Relaxed structures from a DFT study of the Σ11 (77-1)/(-5-57)[1-10] asymmetric tilt grain boundary in diamond-cubic C

They can include metastable forms and reference structures, such as a clean host or a free molecule. Learned potentials proposed many of the starting structures, and made any amorphous part.

One form of the boundary (C236), relaxed in r2SCAN:
236
Lattice="5.0347 0 0.0003 1.2587 12.5235 0.001 1.2395 0.312 21.5651" pbc="T T T"
C 1.25 6.694 0.089
C 3.773 6.7 0.063
C 5.015 9.345 0.418
C 2.495 9.342 0.463
C 1.236 10.234 0.498
C 3.755 10.234 0.51
C 1.269 0.395 0.64
C 3.789 0.388 0.637
C 2.557 1.288 0.684
C 5.061 1.285 0.695
C 3.795 3.934 0.86
C 1.28 3.941 0.961
C 5.022 4.804 1.013
C 2.521 4.804 1.063
C 1.214 7.401 1.5
C 3.748 7.443 1.474
C 2.484 8.31 1.637
C 5.01 8.315 1.611
C 1.243 11.016 1.805
C 3.764 11.019 1.813
C 2.503 11.933 1.822
C 5.029 11.936 1.826
C 2.593 2.082 1.979
C 5.093 2.089 1.993
C 3.893 2.997 2.029
C 1.356 2.907 2.111
C 4.864 5.41 2.414
C 2.476 5.512 2.486
C 1.183 6.309 2.649
C 3.721 6.402 2.586
C 2.498 9.069 3.036
C 5.02 9.078 3.024
C 1.239 0.279 3.06
C 3.765 0.284 3.071
C 1.241 9.987 3.06
C 3.759 9.985 3.063
C 2.506 1.138 3.156
C 5.016 1.18 3.184
C 4.167 4.016 3.161
C 1.629 3.367 3.581
C 2.693 4.436 3.607
C 1.224 7.022 4.045
C 3.785 7.05 4.031
C 5.207 3.599 4.191
C 2.503 7.942 4.246
C 5.023 7.961 4.236
C 3.755 10.972 4.223
C 6.269 10.973 4.223
C 2.494 11.857 4.167
C 5.012 11.861 4.168
C 2.333 2.047 4.439
C 4.975 2.085 4.6
C 2.584 5.035 4.99
C 5.102 4.822 5.15
C 1.279 5.843 5.077
C 3.829 5.861 5.076
C 3.695 1.731 5.338
C 3.725 0.16 5.438
C 1.189 1.628 5.369
C 1.216 0.122 5.455
C 3.756 10.661 5.715
C 6.265 10.662 5.714
C 2.506 8.48 5.896
C 5.025 8.485 5.896
C 3.744 12.141 6.115
C 6.254 12.143 6.113
C 2.498 10 6.239
C 5.016 9.997 6.24
C 1.267 6.413 6.482
C 3.798 6.418 6.481
C 2.535 4.374 6.586
C 5.051 4.393 6.649
C 1.253 7.906 6.578
C 3.773 7.909 6.579
C 1.24 2.105 6.92
C 3.743 2.126 6.915
C 2.529 5.818 7.096
C 5.046 5.832 7.128
C 1.267 3.667 7.164
C 3.776 3.674 7.169
C 3.757 12.468 7.531
C 6.269 12.469 7.529
C 2.497 1.499 7.624
C 5.012 1.498 7.616
C 2.502 10.298 7.808
C 5.019 10.297 7.81
C 3.767 8.19 8.137
C 6.285 8.189 8.136
C 2.499 11.833 8.129
C 5.016 11.832 8.132
C 3.762 9.687 8.439
C 6.281 9.686 8.438
C 2.518 6.043 8.563
C 5.035 6.054 8.578
C 1.262 3.894 8.781
C 3.771 3.898 8.782
C 2.51 7.565 8.775
C 5.027 7.57 8.782
C 2.505 1.753 9.154
C 5.02 1.754 9.15
C 1.258 5.404 9.152
C 3.773 5.405 9.153
C 2.513 3.263 9.417
C 5.03 3.263 9.411
C 2.504 12.095 9.621
C 5.022 12.094 9.622
C 1.247 1.114 9.796
C 3.765 1.114 9.797
C 3.763 9.953 9.976
C 6.281 9.952 9.976
C 2.507 7.819 10.293
C 5.024 7.823 10.294
C 3.764 11.468 10.252
C 6.283 11.467 10.253
C 2.505 9.323 10.606
C 5.022 9.324 10.605
C 1.253 5.651 10.66
C 3.769 5.651 10.66
C 3.765 7.186 10.905
C 6.281 7.186 10.905
C 2.512 3.513 10.96
C 5.029 3.514 10.959
C 1.251 1.37 11.312
C 3.77 1.369 11.313
C 2.51 5.014 11.271
C 5.028 5.018 11.272
C 1.253 2.885 11.589
C 3.771 2.884 11.589
C 3.769 11.723 11.768
C 6.287 11.723 11.769
C 2.512 0.743 11.943
C 5.03 0.742 11.944
C 5.021 9.575 12.148
C 2.504 9.574 12.154
C 3.761 7.432 12.412
C 6.276 7.433 12.413
C 2.514 11.083 12.415
C 5.029 11.084 12.411
C 2.507 5.267 12.783
C 5.024 5.272 12.79
C 3.763 8.939 12.783
C 6.272 8.943 12.784
C 2.499 6.783 12.987
C 5.016 6.794 13.002
C 1.254 3.151 13.127
C 3.772 3.15 13.126
C 2.518 1.005 13.434
C 5.035 1.004 13.436
C 1.249 4.648 13.429
C 3.767 4.647 13.428
C 2.515 2.54 13.755
C 5.032 2.539 13.757
C 2.522 11.34 13.949
C 5.037 11.338 13.941
C 1.265 0.368 14.036
C 3.777 0.369 14.035
C 2.488 7.005 14.437
C 3.758 9.163 14.396
C 6.267 9.17 14.401
C 5.005 7.019 14.469
C 3.791 10.711 14.65
C 6.294 10.732 14.645
C 2.483 8.444 14.916
C 3.762 4.928 14.986
C 6.281 4.931 14.987
C 4.999 8.463 14.979
C 3.736 6.419 15.084
C 6.267 6.424 15.083
C 2.518 2.84 15.325
C 5.036 2.837 15.326
C 1.281 0.694 15.452
C 3.79 0.696 15.451
C 2.509 4.352 15.669
C 5.028 4.357 15.669
C 1.269 2.175 15.851
C 3.778 2.176 15.85
C 3.809 12.677 16.127
C 6.318 12.715 16.11
C 3.839 11.106 16.227
C 6.345 11.209 16.196
C 2.432 8.015 16.415
C 3.705 6.976 16.489
C 6.256 6.994 16.488
C 4.95 7.802 16.575
C 2.559 10.752 16.965
C 5.201 10.79 17.126
C 1.265 1.864 17.342
C 3.779 1.865 17.342
C 2.511 4.876 17.329
C 5.031 4.895 17.319
C 2.522 0.976 17.397
C 5.04 0.981 17.398
C 2.327 9.238 17.375
C 3.749 5.787 17.534
C 6.311 5.815 17.52
C 4.841 8.401 17.958
C 5.905 9.47 17.984
C 3.367 8.821 18.404
C 2.518 11.657 18.381
C 5.028 11.699 18.409
C 3.775 2.852 18.502
C 6.294 2.85 18.505
C 2.514 3.759 18.541
C 5.036 3.768 18.529
C 3.769 12.553 18.494
C 6.295 12.558 18.505
C 6.351 6.528 18.916
C 3.813 6.435 18.979
C 5.058 7.325 19.079
C 2.67 7.427 19.151
C 3.641 9.84 19.536
C 6.179 9.93 19.454
C 2.441 10.748 19.572
C 4.941 10.755 19.586
C 2.505 0.901 19.739
C 5.031 0.904 19.743
C 3.77 1.819 19.752
C 6.291 1.821 19.76
C 5.05 4.527 19.928
C 2.524 4.522 19.954
C 3.786 5.394 20.091
C 6.32 5.436 20.065
C 5.013 8.033 20.502
C 2.512 8.033 20.552
C 6.254 8.896 20.604
C 3.74 8.903 20.705
C 4.977 11.549 20.881
C 2.473 11.552 20.87
C 3.745 12.449 20.928
C 6.265 12.442 20.925
C 3.779 2.603 21.055
C 6.298 2.603 21.067
C 2.52 3.492 21.147
C 5.039 3.495 21.102
C 3.761 6.137 21.502
C 6.284 6.143 21.476

One form of the boundary (C228), relaxed in r2SCAN:
228
Lattice="5.0347 0 0.0002 1.2587 12.5235 0.0008 1.2646 3.1477 20.6358" pbc="T T T"
C 1.253 6.709 0.083
C 3.769 6.712 0.081
C 2.498 9.381 0.383
C 5.02 9.378 0.375
C 3.768 10.258 0.417
C 1.243 10.264 0.456
C 1.262 0.408 0.636
C 3.782 0.408 0.673
C 5.049 1.282 0.738
C 2.528 1.291 0.755
C 1.269 3.885 0.963
C 3.802 3.879 0.96
C 2.532 4.743 1.026
C 5.046 4.751 1.024
C 1.24 7.452 1.499
C 3.756 7.45 1.494
C 2.486 8.356 1.589
C 4.994 8.358 1.579
C 3.762 11.078 1.672
C 1.24 11.092 1.766
C 2.534 11.96 1.774
C 5.036 11.966 1.835
C 5.082 2.015 2.109
C 2.543 2.06 2.095
C 1.279 2.911 2.191
C 3.81 2.9 2.195
C 2.527 5.433 2.335
C 5.04 5.438 2.336
C 1.264 6.282 2.527
C 3.779 6.288 2.528
C 2.455 9.266 2.88
C 4.96 9.255 2.866
C 1.157 10.115 2.933
C 3.654 10.192 2.861
C 2.698 12.628 3.124
C 2.571 1.105 3.249
C 5.071 12.753 3.192
C 5.113 1.003 3.316
C 1.268 3.669 3.593
C 3.792 3.659 3.594
C 2.532 4.517 3.589
C 5.045 4.524 3.59
C 3.378 11.322 3.912
C 1.282 6.429 4.06
C 3.787 6.441 4.066
C 2.536 8.608 4.232
C 5.05 8.559 4.206
C 5.913 10.744 4.347
C 4.844 11.772 4.332
C 1.287 7.791 4.529
C 3.793 7.812 4.538
C 2.537 5.689 4.571
C 5.049 5.697 4.572
C 2.505 1.803 4.668
C 5.064 1.779 4.68
C 1.265 2.703 4.824
C 3.787 2.683 4.825
C 2.326 11.043 4.936
C 5.221 9.647 5.294
C 2.564 9.668 5.459
C 4.959 12.404 5.704
C 3.715 13.233 5.749
C 6.263 13.221 5.753
C 2.439 12.246 5.852
C 1.294 7.764 6.025
C 3.822 7.821 6.017
C 2.542 5.637 6.134
C 5.048 5.638 6.134
C 1.321 9.237 6.218
C 3.853 9.361 6.169
C 1.263 3.402 6.436
C 3.782 3.395 6.437
C 2.553 7.145 6.57
C 5.059 7.143 6.568
C 1.272 4.97 6.708
C 3.791 4.961 6.707
C 2.488 1.348 7.113
C 5.018 1.345 7.115
C 2.515 2.849 7.144
C 5.035 2.848 7.145
C 5.01 11.836 7.289
C 2.493 11.858 7.353
C 6.305 9.623 7.673
C 3.805 9.652 7.661
C 5.016 13.289 7.747
C 2.499 13.304 7.778
C 3.769 11.168 7.904
C 6.277 11.155 7.895
C 2.535 7.432 8.06
C 5.046 7.433 8.061
C 1.269 5.268 8.322
C 3.787 5.266 8.323
C 2.535 8.99 8.297
C 5.047 8.991 8.307
C 2.522 3.152 8.688
C 5.04 3.152 8.69
C 1.269 6.801 8.663
C 3.788 6.8 8.664
C 2.527 4.654 8.963
C 5.044 4.654 8.966
C 2.512 13.538 9.215
C 5.028 13.526 9.198
C 1.264 2.54 9.346
C 3.779 2.533 9.337
C 3.774 11.392 9.477
C 6.283 11.385 9.472
C 2.526 9.237 9.821
C 5.038 9.237 9.826
C 3.773 12.889 9.806
C 6.288 12.883 9.8
C 2.515 10.753 10.105
C 5.032 10.753 10.112
C 1.262 7.065 10.19
C 3.78 7.065 10.188
C 3.779 8.608 10.447
C 6.296 8.608 10.446
C 2.527 4.92 10.524
C 5.044 4.92 10.531
C 1.271 2.789 10.836
C 3.785 2.783 10.83
C 2.521 6.435 10.809
C 5.033 6.435 10.815
C 1.276 4.287 11.164
C 3.784 4.281 11.158
C 3.78 13.14 11.299
C 6.295 13.133 11.289
C 2.53 2.147 11.438
C 5.047 2.135 11.421
C 2.515 11.019 11.669
C 5.032 11.018 11.672
C 2.519 12.521 11.946
C 5.037 12.521 11.948
C 3.771 8.873 11.972
C 6.29 8.871 11.972
C 2.511 6.682 12.328
C 5.023 6.683 12.338
C 3.772 10.407 12.312
C 6.29 10.404 12.313
C 2.512 8.24 12.574
C 5.024 8.24 12.575
C 1.281 4.517 12.741
C 3.79 4.505 12.732
C 2.543 2.384 12.889
C 5.06 2.369 12.857
C 1.254 6.049 12.963
C 3.754 6.02 12.975
C 2.549 3.836 13.346
C 5.066 3.814 13.282
C 2.524 12.825 13.491
C 5.044 12.823 13.492
C 2.541 14.327 13.52
C 5.071 14.324 13.523
C 3.768 10.712 13.929
C 6.287 10.703 13.927
C 2.5 8.529 14.067
C 5.006 8.527 14.066
C 3.776 12.278 14.199
C 6.296 12.27 14.2
C 6.238 6.436 14.417
C 3.705 6.311 14.466
C 2.511 10.035 14.502
C 5.016 10.036 14.502
C 3.736 7.852 14.619
C 6.265 7.909 14.611
C 5.119 3.426 14.784
C 3.844 2.44 14.887
C 1.296 2.452 14.883
C 2.6 3.268 14.932
C 4.995 6.005 15.177
C 2.338 6.026 15.342
C 5.233 4.629 15.699
C 3.772 12.99 15.81
C 6.294 12.97 15.812
C 2.494 13.894 15.955
C 5.054 13.87 15.968
C 3.766 7.861 16.097
C 6.272 7.882 16.107
C 2.51 9.975 16.064
C 5.022 9.984 16.064
C 2.715 3.901 16.303
C 1.646 4.929 16.288
C 2.509 7.114 16.43
C 5.023 7.064 16.404
C 3.772 9.232 16.57
C 6.277 9.244 16.575
C 4.181 4.35 16.723
C 2.514 11.149 17.046
C 5.027 11.155 17.047
C 3.767 12.014 17.042
C 6.291 12.003 17.043
C 2.446 14.67 17.32
C 2.487 2.92 17.443
C 4.988 14.567 17.386
C 4.861 3.044 17.512
C 6.402 5.557 17.703
C 3.905 5.481 17.775
C 2.599 6.418 17.77
C 5.104 6.406 17.755
C 3.779 9.384 18.107
C 6.295 9.39 18.108
C 2.518 10.235 18.299
C 5.031 10.24 18.3
C 3.749 12.773 18.441
C 6.279 12.762 18.444
C 5.015 13.612 18.54
C 2.477 13.657 18.527
C 2.523 3.707 18.801
C 5.025 3.713 18.862
C 6.319 4.58 18.87
C 3.796 4.594 18.963
C 5.072 7.317 19.047
C 2.565 7.315 19.056
C 3.803 8.222 19.142
C 6.319 8.22 19.136
C 2.512 10.922 19.611
C 5.027 10.93 19.61
C 3.757 11.793 19.675
C 6.29 11.787 19.673
C 2.51 14.391 19.897
C 5.031 14.381 19.881
C 3.777 15.265 19.963
C 6.297 15.264 19.999
C 3.791 5.414 20.219
C 6.315 5.409 20.18
C 2.539 6.295 20.261
C 5.061 6.291 20.253
C 3.79 8.961 20.555
C 6.305 8.963 20.553

One form of the boundary (C236), relaxed in r2SCAN:
236
Lattice="5.0347 0 0.0002 1.2587 12.5235 0.0011 2.5164 -0.1587 21.6157" pbc="T T T"
C 0.63 0.441 0.014
C 3.147 0.443 0.014
C 1.888 3.098 0.215
C 4.405 3.097 0.213
C 0.629 3.978 0.33
C 3.147 3.978 0.33
C 1.888 6.643 0.68
C 4.405 6.644 0.677
C 3.146 7.533 0.811
C 5.664 7.533 0.811
C 1.888 10.184 1.14
C 4.405 10.183 1.139
C 3.147 11.067 1.192
C 5.664 11.067 1.192
C 0.63 1.2 1.322
C 3.146 1.2 1.322
C 1.888 2.083 1.369
C 4.405 2.082 1.365
C 3.147 4.739 1.689
C 5.664 4.739 1.689
C 1.888 5.627 1.791
C 4.405 5.629 1.788
C 3.146 8.293 2.205
C 5.665 8.294 2.206
C 1.889 9.178 2.34
C 4.405 9.176 2.341
C 0.629 0.196 2.512
C 3.147 0.196 2.512
C 3.147 11.833 2.523
C 5.664 11.832 2.522
C 1.888 2.843 2.702
C 4.405 2.842 2.694
C 3.149 3.692 2.821
C 5.662 3.692 2.821
C 1.888 6.362 3.139
C 4.405 6.37 3.132
C 3.145 7.249 3.317
C 5.665 7.25 3.317
C 1.888 1.833 3.747
C 4.405 1.824 3.725
C 0.628 1.089 3.826
C 3.148 1.089 3.826
C 1.889 9.934 3.774
C 4.404 9.932 3.775
C 3.147 10.838 3.811
C 5.664 10.832 3.807
C 3.155 4.41 4.152
C 5.655 4.41 4.152
C 1.888 5.283 4.171
C 4.405 5.302 4.162
C 3.142 7.922 4.772
C 5.668 7.923 4.772
C 0.62 0.171 4.971
C 3.156 0.172 4.971
C 1.889 8.806 4.987
C 4.404 8.801 4.991
C 3.147 11.81 5.017
C 5.664 11.792 5.011
C 1.888 5.87 5.506
C 4.405 5.913 5.492
C 3.18 3.835 5.721
C 5.63 3.835 5.721
C 3.141 6.712 5.759
C 5.669 6.713 5.759
C 1.888 4.533 6.248
C 4.405 4.637 6.239
C 3.182 0.976 6.288
C 5.628 0.976 6.289
C 3.566 2.491 6.465
C 5.244 2.49 6.465
C 3.147 11.449 6.518
C 5.663 11.414 6.523
C 1.892 9.215 6.71
C 4.401 9.212 6.711
C 1.888 0.444 6.945
C 4.405 0.354 6.971
C 4.401 10.742 7.056
C 6.927 10.743 7.054
C 3.144 7.057 7.259
C 5.666 7.059 7.258
C 3.145 8.589 7.393
C 5.666 8.594 7.392
C 1.888 4.869 7.722
C 4.405 4.906 7.723
C 1.888 6.424 7.914
C 4.405 6.438 7.919
C 3.193 2.763 8.023
C 5.618 2.763 8.023
C 3.156 4.265 8.343
C 5.654 4.265 8.343
C 1.888 0.639 8.406
C 4.405 0.616 8.43
C 1.888 2.147 8.618
C 4.402 10.985 8.644
C 6.926 10.985 8.639
C 4.405 2.13 8.709
C 3.142 -0.017 9
C 5.668 -0.016 8.997
C 3.145 8.849 8.963
C 5.665 8.852 8.962
C 3.143 10.355 9.263
C 5.668 10.358 9.261
C 1.888 6.686 9.413
C 4.405 6.693 9.414
C 4.405 8.216 9.609
C 6.922 8.214 9.61
C 3.149 4.527 9.847
C 5.661 4.527 9.847
C 3.147 6.056 10.055
C 5.663 6.056 10.055
C 1.888 2.399 10.175
C 4.405 2.387 10.209
C 3.143 0.233 10.508
C 5.668 0.235 10.505
C 1.888 3.9 10.477
C 4.405 3.896 10.485
C 3.142 1.755 10.811
C 5.669 1.756 10.81
C 3.142 10.611 10.806
C 5.669 10.612 10.804
C 4.406 8.47 11.13
C 6.922 8.466 11.139
C 3.143 12.132 11.111
C 5.668 12.134 11.107
C 4.406 9.98 11.406
C 6.922 9.968 11.441
C 3.148 6.311 11.561
C 5.663 6.311 11.561
C 3.149 7.84 11.769
C 5.661 7.839 11.769
C 1.888 4.153 12.006
C 4.405 4.15 12.007
C 4.405 5.674 12.201
C 6.923 5.68 12.203
C 3.143 2.008 12.354
C 5.668 2.011 12.353
C 3.143 12.383 12.618
C 5.668 12.384 12.616
C 3.146 3.515 12.653
C 5.665 3.517 12.653
C 4.406 10.236 12.906
C 1.885 1.381 12.976
C 4.409 1.382 12.971
C 6.923 10.22 12.998
C 6.923 11.728 13.209
C 4.406 11.75 13.186
C 3.156 8.102 13.273
C 5.654 8.101 13.273
C 3.193 9.604 13.593
C 5.618 9.604 13.593
C 4.405 5.928 13.697
C 6.923 5.943 13.701
C 4.405 7.46 13.892
C 6.923 7.498 13.894
C 3.145 3.773 14.223
C 5.666 3.778 14.223
C 3.145 5.307 14.357
C 5.666 5.31 14.357
C 1.884 1.623 14.562
C 4.41 1.625 14.56
C 4.406 12.013 14.645
C 6.923 11.922 14.671
C 4.409 3.154 14.904
C 6.919 3.152 14.905
C 5.664 0.918 15.097
C 3.147 0.953 15.092
C 3.567 9.876 15.15
C 5.244 9.876 15.15
C 3.183 11.391 15.327
C 5.628 11.39 15.327
C 4.405 7.73 15.376
C 6.923 7.834 15.368
C 3.142 5.654 15.857
C 5.669 5.655 15.857
C 3.18 8.532 15.895
C 5.63 8.532 15.895
C 4.405 6.453 16.123
C 6.923 6.497 16.11
C 3.147 0.574 16.604
C 5.664 0.557 16.598
C 4.406 3.566 16.624
C 6.922 3.56 16.628
C 5.655 12.195 16.645
C 8.191 12.195 16.645
C 3.142 4.444 16.843
C 5.669 4.444 16.844
C 6.923 7.083 17.445
C 4.405 7.065 17.454
C 3.156 7.957 17.463
C 5.655 7.956 17.463
C 3.147 1.534 17.808
C 5.664 1.529 17.805
C 4.406 2.435 17.841
C 6.922 2.433 17.841
C 5.663 11.277 17.79
C 8.182 11.278 17.79
C 4.405 10.542 17.891
C 6.923 10.534 17.869
C 3.145 5.117 18.299
C 5.666 5.117 18.299
C 4.405 5.997 18.484
C 6.923 6.004 18.477
C 3.149 8.674 18.794
C 5.662 8.674 18.794
C 4.405 9.524 18.921
C 6.923 9.524 18.913
C 3.147 0.534 19.094
C 5.664 0.533 19.092
C 5.664 12.171 19.104
C 8.182 12.171 19.103
C 4.406 3.19 19.275
C 6.922 3.189 19.275
C 3.146 4.073 19.41
C 5.665 4.073 19.41
C 4.405 6.738 19.828
C 6.923 6.74 19.825
C 3.147 7.628 19.927
C 5.664 7.628 19.926
C 6.923 10.284 20.246
C 4.405 10.285 20.251
C 5.664 11.166 20.293
C 8.181 11.167 20.293
C 3.147 1.3 20.424
C 5.664 1.299 20.423
C 4.406 2.183 20.477
C 6.923 2.183 20.476
C 3.146 4.833 20.804
C 5.664 4.834 20.804
C 4.405 5.723 20.938
C 6.923 5.723 20.936
C 5.664 8.388 21.286
C 8.181 8.388 21.286
C 4.405 9.269 21.403
C 6.923 9.269 21.401
C 5.663 11.924 21.602
C 8.181 11.926 21.602

One form of the boundary (C116), relaxed in r2SCAN:
116
Lattice="2.5173 0 0 -1.2587 12.5235 -0.0001 0.2381 -0.8048 21.0936" pbc="T T T"
C 0.024 7.605 0.31
C 1.223 2.143 0.529
C 1.297 8.492 0.506
C -0.071 2.998 0.601
C 0.059 11.185 0.726
C -1.204 12.071 0.678
C 1.182 5.597 1.113
C -0.03 6.491 1.312
C 1.389 1.312 1.816
C 0.115 0.447 1.882
C -0.27 3.61 1.966
C 1.316 9.268 1.958
C 0.07 10.211 2.026
C 1.086 4.469 2.139
C 0.025 7.146 2.73
C 1.66 2.36 2.902
C 1.302 8.028 3.007
C -1.13 12.183 3.2
C 0.114 11.268 3.282
C 1.259 5.082 3.472
C 0.02 5.936 3.645
C 0.304 2.218 3.795
C 0.212 0.772 4.388
C 1.34 8.342 4.616
C 0.117 10.634 4.677
C 1.359 4.231 4.773
C 0.14 3.354 4.912
C 1.37 9.818 5.012
C 0.069 6.235 5.105
C 1.441 0.621 5.275
C 0.086 7.71 5.29
C 1.345 5.535 5.657
C 0.147 11.761 5.867
C 0.132 2.638 6.249
C 1.399 1.733 6.37
C 1.381 9.908 6.54
C 1.395 11.411 6.688
C 0.106 7.837 6.834
C 0.118 9.311 7.148
C 1.363 5.631 7.17
C 1.367 7.173 7.442
C 0.123 3.457 7.604
C 0.111 4.993 7.781
C 1.386 1.415 7.903
C 1.384 11.755 8.212
C 1.382 2.896 8.284
C 0.125 0.747 8.484
C 0.118 9.593 8.632
C 0.122 11.121 8.866
C 1.372 7.432 8.966
C 1.376 8.962 9.244
C 0.116 5.273 9.328
C 0.116 6.793 9.589
C 1.38 3.145 9.752
C 1.377 4.662 9.981
C 0.121 0.988 10.051
C 0.121 2.507 10.352
C 0.119 11.367 10.409
C 1.378 0.351 10.685
C 1.376 9.212 10.741
C 1.375 10.73 11.042
C 0.12 7.057 11.113
C 0.117 8.573 11.341
C 1.381 4.925 11.504
C 0.121 2.756 11.85
C 1.381 6.445 11.765
C 0.124 4.286 12.128
C 1.375 0.598 12.228
C 1.379 2.125 12.461
C 1.371 10.971 12.61
C 0.115 8.823 12.809
C 0.113 -0.037 12.881
C 0.11 10.303 13.19
C 1.386 6.725 13.313
C 1.374 8.262 13.489
C 0.13 4.545 13.651
C 1.378 2.408 13.946
C 0.134 6.087 13.923
C 1.391 3.881 14.259
C 0.102 0.307 14.406
C 0.116 1.81 14.554
C 0.098 9.986 14.724
C 1.364 9.08 14.845
C 1.35 -0.043 15.226
C 0.152 6.184 15.437
C 1.411 4.008 15.803
C 0.056 11.097 15.818
C 1.427 5.483 15.988
C 0.127 1.9 16.082
C 1.357 8.364 16.182
C 0.138 7.488 16.32
C 1.379 1.084 16.417
C 0.156 3.376 16.478
C 1.285 10.946 16.705
C 1.192 9.501 17.298
C 1.477 5.783 17.449
C 0.238 6.637 17.622
C 1.383 0.451 17.812
C 2.627 -0.464 17.894
C 0.195 3.691 18.086
C -0.163 9.358 18.192
C 1.472 4.572 18.364
C 0.41 7.249 18.955
C 1.427 1.507 19.067
C 0.181 2.451 19.135
C 1.767 8.109 19.128
C 1.382 11.271 19.211
C 0.108 10.407 19.277
C 1.527 5.228 19.781
C 0.314 6.122 19.981
C 2.701 -0.353 20.416
C 1.438 0.534 20.368
C 1.568 8.721 20.493
C 0.2 3.226 20.587
C 0.273 9.575 20.564
C 1.472 4.114 20.783

One form of the boundary (C114), relaxed in r2SCAN:
114
Lattice="2.5173 0 0 -1.2587 12.5235 -0.0001 -1.0215 3.221 20.5199" pbc="T T T"
C 1.258 6.709 0.082
C -0.007 9.387 0.383
C 1.25 10.272 0.452
C 1.252 0.405 0.663
C -0.004 1.283 0.741
C 1.27 3.88 0.951
C 0.017 4.745 1.013
C 1.271 7.446 1.48
C 0.002 8.346 1.565
C 1.236 11.089 1.757
C -0.029 11.965 1.847
C -0.011 2.049 2.089
C 1.264 2.915 2.177
C 0.044 5.44 2.316
C 1.307 6.287 2.507
C 0.01 9.223 2.837
C 1.214 10.107 2.892
C -0.082 12.732 3.202
C -0.045 1.095 3.279
C 1.3 3.689 3.566
C 0.055 4.536 3.562
C 1.365 6.431 4.039
C 0.173 8.557 4.172
C 0.994 10.821 4.249
C -0.175 11.693 4.362
C 0.102 5.699 4.548
C 1.429 7.79 4.498
C 0.014 1.862 4.647
C 1.291 2.751 4.798
C 0.423 9.675 5.249
C -0.014 12.428 5.674
C -1.25 13.313 5.702
C 1.477 7.817 5.978
C 0.133 5.665 6.105
C -0.95 9.335 6.11
C 1.344 3.444 6.404
C 0.185 7.173 6.531
C 1.379 5 6.682
C 0.063 1.397 7.068
C 0.086 2.895 7.109
C 0.071 11.884 7.218
C -1.085 9.677 7.582
C 0.075 13.334 7.698
C -1.159 11.2 7.805
C 0.146 7.467 8.014
C 0.158 9.028 8.228
C 1.381 5.304 8.289
C 0.108 3.192 8.647
C 1.392 6.837 8.621
C 0.12 4.691 8.932
C 0.101 13.565 9.144
C 1.371 2.573 9.292
C -1.151 11.426 9.392
C 0.131 9.275 9.75
C -1.151 12.922 9.736
C 0.115 10.789 10.027
C 1.375 7.1 10.142
C -1.138 8.644 10.378
C 0.122 4.955 10.493
C 1.388 2.823 10.784
C 0.106 6.47 10.77
C 1.388 4.318 11.128
C -1.134 13.172 11.227
C 0.136 2.179 11.376
C 0.117 11.053 11.588
C -1.155 8.908 11.899
C 0.129 12.552 11.873
C -1.144 10.44 12.231
C 0.08 6.717 12.292
C 0.091 8.277 12.506
C 1.396 4.544 12.715
C 0.162 2.411 12.822
C 1.322 6.067 12.937
C 0.166 3.861 13.302
C 0.151 12.85 13.41
C 0.174 14.347 13.452
C -1.142 10.744 13.838
C 0.052 8.571 13.989
C -1.107 12.3 14.116
C 1.187 6.41 14.41
C 0.104 10.08 14.415
C -1.24 7.927 14.542
C 1.487 2.431 14.818
C 0.251 3.316 14.846
C -0.186 6.069 15.271
C -1.054 12.994 15.722
C 0.223 13.883 15.873
C -1.192 7.954 16.022
C 0.135 10.046 15.972
C 0.412 4.051 16.158
C -0.757 4.924 16.271
C 0.064 7.188 16.348
C -1.128 9.313 16.481
C 0.182 11.209 16.958
C -1.063 12.056 16.954
C 0.282 14.65 17.241
C 0.319 3.013 17.318
C -0.977 5.638 17.628
C 0.227 6.521 17.683
C -1.07 9.457 18.013
C 0.194 10.304 18.204
C -1.027 12.829 18.343
C 0.248 13.696 18.431
C 0.266 3.78 18.673
C -0.999 4.655 18.763
C 0.235 7.398 18.955
C -1.034 8.298 19.04
C 0.22 10.999 19.507
C -1.033 11.864 19.569
C 0.241 14.461 19.779
C -1.015 15.34 19.857
C -1.013 5.472 20.068
C 0.244 6.358 20.136
C -1.021 9.035 20.438
